Relaxed surfaces of Ca3Mg5F16 (P2/c)

Miller indices refer to the conventional cell with roughly a = 19.5 Å, b = 5.5 Å, c = 5.2 Å, beta = 88.5°. A slab's termination, or an adsorbate's site, needn't be the most stable one. Unless it was free, the lattice is the bulk crystal's, which may come from another functional.

A (411) slab (24 Ca, 128 F and 40 Mg atoms), relaxed in r2SCAN+rVV10:
192
Lattice="7.5626 0 0 -1.2135 24.4367 0 0 0 27.2369" pbc="T T F"
F 4.421 21.102 7.676
F 6.133 23.519 7.912
F 0.777 14.969 8.075
F 1.748 2.27 8.162
F 5.554 2.283 8.16
F -0.185 5.559 8.247
F 3.601 5.628 8.228
F 1.857 17.509 8.203
F 1.394 20.345 8.241
F 2.153 8.74 8.366
F 4.979 8.871 8.386
F 5.839 11.534 8.472
F 5.404 14.418 8.515
F 2.454 23.201 8.499
Mg 6.012 21.684 8.636
F 6.6 17.24 8.835
Mg 0.527 18.727 8.753
Mg 2.278 15.806 8.949
F 6.332 19.723 8.862
Mg 2.929 21.307 8.897
Ca 1.746 0.027 8.963
Ca 5.543 0.121 8.965
Ca -0.123 3.383 8.996
Ca 3.626 3.401 8.958
Ca 1.636 6.714 8.995
Ca 5.496 6.66 9.114
F 3.085 11.411 9.104
Mg 4.561 12.811 9.053
Mg 6.462 9.869 9.193
F 2.824 13.899 9.221
F -0.302 8.118 9.318
Mg -0.656 15.295 9.311
Mg 5.028 18.305 9.382
Mg 3.448 9.463 9.517
Mg 1.482 12.501 9.638
F 3.655 1.178 9.71
F 3.94 16.654 9.706
F -0.094 22.35 9.75
F 7.459 1.146 9.76
F 5.494 4.446 9.787
F 1.783 4.486 9.829
F 3.562 19.456 9.822
F 4.602 22.284 9.842
F 0.463 10.827 9.946
F 3.647 7.546 10.237
F -0.098 13.501 10.159
F 0.993 15.982 10.428
F 5.073 10.032 10.637
F 0.751 18.869 10.659
F 2.354 21.354 10.864
F 4.761 12.908 10.978
F 5.927 15.359 11.132
F 1.86 0.029 11.266
F 5.587 0.051 11.275
F 3.699 3.295 11.331
F -0.104 3.383 11.312
F 1.336 6.73 11.324
F 2.387 9.437 11.335
F 5.488 18.109 11.265
F 6.125 6.548 11.363
F 1.961 12.268 11.516
Mg 2.51 19.449 11.561
Mg 4.426 16.465 11.716
F 6.335 20.837 11.776
Mg 0.925 10.587 11.92
Mg 6.447 13.565 11.867
F 3.087 14.997 11.936
F 2.747 17.547 12
Ca 0.575 22.267 11.98
Ca 3.738 1.119 12.084
Ca 7.494 1.148 12.073
Ca 5.518 4.471 12.082
Mg 2.98 7.629 12.085
Mg -0.594 19.049 12.146
Ca 4.45 22.216 12.086
Ca 1.859 4.412 12.159
F -0.407 9.133 12.151
F 6.801 11.67 12.276
Mg 1.404 16.084 12.315
F 3.621 5.825 12.397
Mg 3.455 13.139 12.449
Mg 5.459 10.195 12.525
Mg -0.119 7.249 12.579
F 1.811 2.212 12.847
F 0.384 14.416 12.787
F 1.063 19.959 12.848
F 3.821 20.15 12.793
F 2.547 23.308 12.827
F 6.308 23.384 12.798
F 5.66 2.251 12.91
F -0.042 17.245 12.915
F 4.436 8.548 13.001
F 3.942 11.305 13.105
F 0.036 5.323 13.228
F 5.117 13.767 13.373
F 1.586 7.786 13.593
F 4.763 16.651 13.644
F 1.232 10.67 13.863
F 6.313 19.114 14.009
F 2.407 13.131 14.132
F 1.913 15.889 14.235
F 6.391 7.192 14.322
F 0.689 22.186 14.327
F 0.041 1.053 14.439
F 3.802 1.129 14.41
F 2.528 4.287 14.444
F 5.286 4.477 14.389
F 5.965 10.02 14.449
F 4.538 22.225 14.39
Mg 0.89 14.242 14.711
Mg 6.468 17.188 14.658
Mg 2.895 11.298 14.787
F 2.728 18.612 14.84
Mg 4.945 8.353 14.922
F -0.452 12.767 14.96
Mg 6.943 5.388 15.091
F 6.756 15.304 15.085
Ca 4.49 20.025 15.078
Ca 1.899 2.221 15.151
F 3.602 6.89 15.237
Mg 3.369 16.808 15.152
Ca 0.831 19.966 15.154
Ca -1.145 23.288 15.163
Ca 2.611 23.318 15.153
Ca 5.774 2.169 15.257
F 3.262 9.439 15.301
Mg 5.425 13.849 15.317
Mg -0.098 10.872 15.369
F 0.014 3.6 15.461
Mg 1.923 7.971 15.521
Mg 3.839 4.987 15.676
F 4.388 12.168 15.721
F 3.963 15 15.902
F 5.013 17.706 15.913
F 0.224 17.889 15.874
F 2.65 21.142 15.906
F 6.453 21.053 15.925
F 0.861 6.328 15.972
F 0.762 24.385 15.962
F 4.489 24.408 15.971
F 0.422 9.078 16.104
F 1.588 11.529 16.258
F 3.995 3.083 16.373
F 5.598 5.568 16.578
F 1.276 14.404 16.599
F 5.357 8.455 16.809
F 2.702 16.891 17
F 6.447 10.936 17.078
F 5.886 13.609 17.291
F 1.747 2.153 17.395
F 2.787 4.981 17.415
F 0.855 19.991 17.45
F 4.566 19.951 17.408
F 6.443 2.087 17.487
F 2.409 7.783 17.531
F -1.11 23.291 17.477
F 2.694 23.259 17.526
Mg 4.867 11.935 17.599
Mg 2.901 14.974 17.72
Mg 1.321 6.132 17.855
Mg 7.005 9.141 17.925
F 6.651 16.319 17.919
F 3.525 10.538 18.016
Mg -0.113 14.568 18.044
F 3.264 13.025 18.133
Ca 0.853 17.777 18.123
Mg 1.788 11.625 18.184
Ca 4.713 17.723 18.242
Ca 6.472 21.054 18.24
Mg 3.42 3.13 18.34
Mg 4.071 8.631 18.288
Ca 2.723 21.036 18.279
Ca 0.806 24.316 18.272
Ca 4.603 24.41 18.274
F 0.018 4.714 18.375
F -0.251 7.196 18.402
Mg 5.822 5.71 18.484
Mg 0.337 2.752 18.601
F 3.895 1.236 18.738
F 0.945 10.019 18.722
F 0.51 12.902 18.764
F 1.37 15.566 18.851
F 4.196 15.697 18.871
F 4.955 4.092 18.995
F 4.492 6.928 19.034
F 2.748 18.809 19.009
F 6.534 18.878 18.989
F 0.795 22.153 19.077
F 4.601 22.167 19.075
F 5.572 9.468 19.161
F 0.216 0.918 19.325
F 1.928 3.334 19.561

A (41-1) slab (24 Ca, 128 F and 40 Mg atoms), relaxed in r2SCAN+rVV10:
192
Lattice="7.5626 0 0 0.3016 25.0224 0 0 0 26.9154" pbc="T T F"
F 0.872 12.048 7.596
F 4.205 18.41 7.915
F 0.74 24.357 8.049
F 2.719 9.231 8.059
F 6.529 9.265 8.079
F 5.324 15.875 8.064
F 4.511 6.002 8.159
F 4.551 12.848 8.151
F 1.721 21.772 8.249
F 5.462 2.919 8.35
F 0.78 5.904 8.332
F 1.235 18.955 8.374
F 5.403 24.941 8.404
F 2.677 2.713 8.663
Ca 2.675 11.463 8.714
Ca 6.602 11.579 8.719
Mg 4.104 14.635 8.782
F 2.473 16.182 8.764
Mg 5.712 17.6 8.807
Mg 4.274 1.546 8.906
Ca 0.813 8.196 8.915
Ca 4.627 8.235 8.923
Mg 0.39 20.582 8.864
F 6.473 22.04 8.855
Mg 2.214 23.48 8.933
Ca 6.298 4.902 9.044
F 6.224 19.537 9.05
F 2.54 0.3 9.225
Ca 2.701 4.984 9.173
Mg 2.776 18.129 9.163
Mg 0.903 15.134 9.313
Mg 6.837 24.013 9.256
F 2.368 13.79 9.371
Mg 4.891 20.954 9.442
Mg 1.181 1.695 9.493
F 4.645 10.467 9.548
F 7.127 13.804 9.478
F 0.421 3.497 9.743
F 0.866 10.42 9.683
F 7.32 16.771 9.671
F 3.863 22.647 9.696
F 6.449 7.108 9.795
F 2.757 7.179 9.796
F 3.334 19.944 9.983
F 7.116 0.819 10.063
F 4.453 17.466 10.293
F 4.527 4.396 10.446
F 0.909 23.354 10.406
F 4.656 14.468 10.585
F 0.61 20.54 10.789
F 4.435 1.464 10.854
F 1.822 18.105 10.982
F 2.822 11.696 11.078
F 6.537 11.667 11.058
F 5.849 24.01 11.069
F 0.844 8.309 11.226
F 1.978 5.085 11.328
F 4.651 8.341 11.305
F 1.036 15.233 11.258
F 5.382 21.228 11.309
F 1.679 2.067 11.368
F 6.776 5.1 11.599
Mg 0.342 17.067 11.685
Mg 2.311 19.928 11.694
Mg 4.345 22.912 11.681
Mg 6.105 0.793 11.759
Mg 0.643 3.758 11.764
Ca 6.552 13.847 11.76
Ca 0.925 10.598 11.939
Ca 4.673 10.579 11.895
Ca 2.874 13.905 11.875
F 6.498 18.518 11.873
F 3.025 24.385 11.892
F 2.67 21.838 12.049
F 6.495 2.674 12.115
Ca 2.683 7.246 12.077
Ca 6.576 7.316 12.144
Mg 4.78 17.413 12.193
Mg 3.139 1.231 12.337
Mg 5.122 4.147 12.267
F 6.271 16.079 12.326
Mg 6.878 20.388 12.281
Mg 1.331 23.315 12.291
F 0.926 12.826 12.585
F 3.492 16.035 12.585
F 4.472 5.975 12.72
F 6.623 9.565 12.749
F 4.735 12.824 12.695
F 3.763 19.099 12.69
F 0.343 25.003 12.713
F 2.763 9.487 12.789
F 7.37 22.232 12.895
F 3.62 3.097 12.957
F 0.996 19.789 13.204
F 4.794 0.646 13.286
F 0.923 6.673 13.413
F 0.971 16.85 13.503
F 4.662 22.877 13.629
F 0.898 3.734 13.712
F 2.087 1.291 14.02
F 5.836 20.426 13.959
F 6.694 14.035 14.126
F 5.694 4.424 14.225
F 4.722 10.698 14.221
F 2.833 13.958 14.166
F 4.984 17.548 14.195
F 1.853 23.542 14.202
F 5.965 7.488 14.331
F 0.968 10.697 14.331
Mg 0.563 0.208 14.625
Mg 2.578 3.135 14.634
F 3.186 7.444 14.59
Mg 4.334 19.376 14.648
Mg 6.318 22.292 14.579
Mg 4.677 6.11 14.722
Ca 2.88 16.207 14.772
Ca 6.774 16.276 14.838
F 2.962 20.848 14.8
F 6.787 1.685 14.866
F 2.958 5.005 15.042
Ca 6.582 9.618 15.04
Ca 0.969 12.925 14.977
Ca 4.783 12.943 15.02
F 6.733 24.16 15.023
Mg 5.111 0.61 15.234
Mg 7.145 3.595 15.221
Mg 1.552 6.456 15.23
Ca 2.904 9.676 15.156
Mg 1.251 19.765 15.151
Mg 3.351 22.73 15.157
F 2.68 18.423 15.316
F 7.777 21.456 15.547
F 4.075 2.294 15.606
F 4.806 15.182 15.611
F 7.478 18.438 15.587
F 0.858 8.29 15.658
F 1.05 15.214 15.69
F 6.635 11.827 15.837
F 3.91 24.536 15.846
F 0.072 5.418 15.934
F 2.92 11.855 15.858
F 1.284 2.983 16.127
F 5.022 22.059 16.061
F 4.801 9.054 16.33
F 0.985 0.169 16.509
F 4.929 19.127 16.469
F 5.003 6.056 16.622
F 6.122 3.579 16.932
F 2.34 22.704 16.852
F 6.7 16.344 17.119
F 3.007 16.415 17.12
F 5.594 0.876 17.219
F 2.136 6.752 17.244
F 1.028 13.102 17.233
F 1.473 20.026 17.172
F 2.33 9.719 17.437
F 4.811 13.056 17.367
Mg 0.713 21.828 17.422
Mg 4.566 2.569 17.473
F 7.089 9.733 17.545
Mg 0.991 8.389 17.603
Ca 6.756 18.539 17.742
F 6.916 23.223 17.691
Mg 2.921 24.532 17.659
Mg 6.68 5.394 17.753
F 3.233 3.986 17.866
Ca 3.158 18.621 17.872
Mg 7.243 0.043 17.982
Ca 1.081 15.327 18.001
Ca 4.83 15.287 17.992
Mg 5.183 21.977 18.009
F 2.984 1.483 18.06
Mg 1.504 2.941 18.051
Mg 3.744 5.923 18.109
Mg 5.352 8.888 18.133
F 6.983 7.341 18.151
Ca 2.855 11.944 18.197
Ca 6.782 12.06 18.202
F 6.78 20.81 18.253
F 0.659 4.568 18.542
F 4.355 23.604 18.511
F 1.114 17.619 18.583
F 3.995 20.604 18.566
F 0.173 1.751 18.666
F 4.906 10.675 18.764
F 2.928 14.258 18.836
F 4.946 17.521 18.756
F 4.133 7.648 18.852
F 6.737 14.291 18.857
F 1.455 24.188 18.867
F 5.252 5.113 19
F 1.022 11.474 19.32

A (010) slab (12 Ca, 64 F and 20 Mg atoms), relaxed in r2SCAN+rVV10:
96
Lattice="5.2119 0 0 -0.6616 19.5757 0 0 0 25.8926" pbc="T T F"
F 2.666 1.248 7.682
F 4.491 18.328 7.682
F 0.169 4.062 7.99
F 1.775 15.513 7.99
F 2.145 6.419 8.11
F -0.132 8.652 8.083
F 2.076 10.924 8.083
F -0.2 13.157 8.11
Mg 3.606 7.543 8.51
Mg 3.55 12.033 8.51
Ca 1.303 0 8.837
Ca 3.852 2.686 8.77
Ca 3.304 16.89 8.77
Mg 0.998 5.281 9.211
Mg 0.947 14.294 9.211
Mg 0.972 9.788 9.259
F 4.515 6.282 9.577
F 2.645 8.751 9.605
F 4.512 10.825 9.605
F 2.642 13.294 9.577
F 2.488 4.105 9.802
F 4.668 15.471 9.802
F -0.021 1.379 9.987
F 1.965 18.197 9.987
F 2.584 1.392 10.36
F 4.572 18.183 10.36
F -0.101 4.106 10.586
F 2.046 15.47 10.586
F 0.084 8.741 10.825
F 1.861 10.835 10.825
F 1.851 6.264 10.861
F 0.093 13.311 10.861
Mg 3.594 5.256 11.105
Mg 3.578 9.788 11.068
Mg 3.562 14.319 11.105
Ca 3.909 0 11.544
Ca 1.322 2.746 11.666
Ca 0.622 16.83 11.666
Mg 0.988 7.527 12.088
Mg 0.956 12.048 12.088
F 4.495 6.494 12.311
F 2.708 8.563 12.315
F 4.449 11.013 12.315
F 2.661 13.081 12.311
F 3.069 3.952 12.422
F 4.087 15.624 12.422
F -0.015 1.344 12.81
F 1.959 18.232 12.81
F 2.591 1.344 13.082
F 4.565 18.232 13.082
F 0.463 3.952 13.47
F 1.481 15.624 13.47
F 1.889 6.494 13.582
F 0.102 8.563 13.577
F 1.843 11.013 13.577
F 0.055 13.081 13.582
Mg 3.594 7.527 13.805
Mg 3.562 12.048 13.805
Ca 3.928 2.746 14.227
Ca 3.228 16.83 14.227
Ca 1.303 0 14.349
Mg 0.988 5.256 14.788
Mg 0.972 9.788 14.825
Mg 0.956 14.319 14.788
F 4.457 6.264 15.032
F 2.699 13.311 15.032
F 2.69 8.741 15.068
F 4.467 10.835 15.068
F 2.505 4.106 15.307
F 4.652 15.47 15.307
F -0.022 1.392 15.532
F 1.967 18.183 15.532
F 2.585 1.379 15.905
F 4.571 18.197 15.905
F -0.118 4.105 16.091
F 2.063 15.471 16.091
F 1.909 6.282 16.315
F 0.039 8.751 16.287
F 1.906 10.825 16.287
F 0.036 13.294 16.315
Mg 3.578 9.788 16.633
Mg 3.604 5.281 16.682
Mg 3.553 14.294 16.682
Ca 3.909 0 17.056
Ca 1.246 2.686 17.123
Ca 0.698 16.89 17.123
Mg 1 7.543 17.383
Mg 0.944 12.033 17.383
F 4.75 6.419 17.783
F 2.474 8.652 17.809
F 4.682 10.924 17.809
F 2.406 13.157 17.783
F 2.775 4.062 17.902
F 4.381 15.513 17.902
F 0.06 1.248 18.21
F 1.885 18.328 18.21

A (410) slab (18 Ca, 96 F and 30 Mg atoms), relaxed in r2SCAN+rVV10 with the first 48 atoms held:
144
Lattice="5.2119 0 0 -0.6616 29.3883 0 0 0 25.2663" pbc="T T F"
F 3.056 2.278 11.17
F 4.398 5.727 11.16
F 2.696 9.313 11.286
F 4.464 12.864 11.433
Ca 1.324 0.847 11.567
F 2.679 16.399 11.582
F 4.571 28.249 11.575
F 1.965 28.294 11.615
Ca 0.641 26.343 11.739
F 0.451 3.011 11.825
Mg 0.945 4.874 11.75
F 4.689 20.263 11.818
F 1.956 24.377 11.778
F 4.562 24.442 11.836
Mg 0.972 8.485 11.93
F 1.792 6.719 12.046
Ca 0.62 22.524 11.975
F 0.09 10.278 12.148
Mg 0.972 12.029 12.078
Mg 0.972 15.57 12.223
F 1.858 13.819 12.286
Mg 0.999 19.072 12.306
F 2.083 20.778 12.278
F 0.073 17.36 12.44
F 4.477 7.941 12.826
F 2.467 4.523 12.988
Mg 3.551 6.229 12.96
Mg 3.578 9.731 13.043
F 2.693 11.482 12.981
F 4.461 15.023 13.118
Mg 3.578 13.272 13.188
F 2.759 18.582 13.22
Ca 3.93 2.777 13.291
Mg 3.578 16.816 13.336
F -0.012 0.859 13.431
F 5.073 5.038 13.448
F 4.1 22.29 13.441
F 2.594 0.924 13.489
Mg 3.605 20.427 13.516
Ca 3.247 28.346 13.528
F 1.871 8.902 13.684
Ca 3.226 24.454 13.699
F 1.923 26.395 13.651
F 4.529 26.44 13.691
F 0.087 12.437 13.833
F 1.855 15.989 13.981
F 0.153 19.574 14.106
F 1.494 23.023 14.097
F 4.499 1.657 7.561
F 2.486 27.276 7.607
F 2.55 5.262 7.681
F 4.618 8.819 7.826
F 2.557 12.387 7.972
F 1.924 24.116 8
F 4.611 24.134 7.959
Ca 0.715 26.08 7.977
F 1.93 20.31 8.096
F -0.151 28.315 8.094
Mg 0.861 0.792 8.201
F 4.765 16.224 8.155
F 4.601 20.378 8.182
Ca 0.644 22.287 8.218
F 1.79 2.603 8.308
Mg 1.034 4.381 8.399
F 0.095 6.165 8.435
Mg 0.921 7.93 8.539
Ca 0.623 18.544 8.477
F 1.859 9.723 8.565
F 2.02 16.721 8.617
Mg 1.039 11.499 8.676
F 0.1 13.318 8.688
Mg 0.969 15.075 8.824
F 4.498 3.863 9.129
F 2.453 0.436 9.299
Mg 3.57 2.113 9.263
Mg 3.564 5.639 9.322
F 2.678 7.422 9.28
F 4.494 10.988 9.411
Mg 3.601 9.202 9.46
Mg 3.575 12.765 9.613
F 2.732 14.536 9.579
Ca 3.251 28.026 9.585
Mg 3.576 16.388 9.791
F 4.099 18.229 9.823
Ca 3.257 24.28 9.83
F 4.557 26.173 9.781
F 5.045 0.914 9.866
F 1.929 26.179 9.895
Ca 3.231 20.415 9.992
F 1.924 22.289 10.043
F 1.906 4.798 10.09
F 4.528 22.343 10.066
F 0.06 8.344 10.234
F 1.887 11.899 10.377
F 0.082 15.478 10.502
F 1.526 18.921 10.463
F 3.024 6.38 14.803
F 4.468 9.823 14.765
F 2.663 13.402 14.889
F 4.49 16.957 15.032
F 0.023 2.958 15.2
F 2.626 3.012 15.223
F 2.644 20.503 15.176
Ca 1.32 4.886 15.274
Ca 1.293 1.022 15.437
F 0.451 7.072 15.443
F -0.495 24.387 15.401
F 1.96 28.51 15.371
Mg 0.974 8.914 15.475
F 4.544 28.517 15.486
F 1.818 10.766 15.687
Mg 0.975 12.536 15.654
Ca 0.638 26.663 15.681
Mg 0.95 16.099 15.807
F 0.056 14.313 15.855
Mg 0.986 19.663 15.944
F 1.873 17.879 15.986
Mg 0.98 23.188 16.003
F 2.097 24.865 15.967
F 0.052 21.438 16.138
Mg 3.581 10.226 16.443
F 2.531 8.58 16.649
F 4.45 11.983 16.578
Mg 3.511 13.802 16.591
F 2.691 15.578 16.701
Mg 3.629 17.371 16.727
Ca 3.927 6.757 16.789
F 4.456 19.136 16.831
Mg 3.517 20.92 16.867
Ca 3.907 3.014 17.048
F 2.761 22.698 16.959
F -0.05 4.923 17.084
F 4.998 9.077 17.112
Mg 3.689 24.509 17.065
F 2.621 4.991 17.17
F 4.04 26.374 17.172
F 2.626 1.185 17.267
F 5.151 1.167 17.307
F 1.993 12.914 17.294
Ca 3.174 28.61 17.289
F -0.067 16.482 17.44
F 2 20.039 17.585
F 0.051 23.644 17.705
F 1.402 27.414 17.659
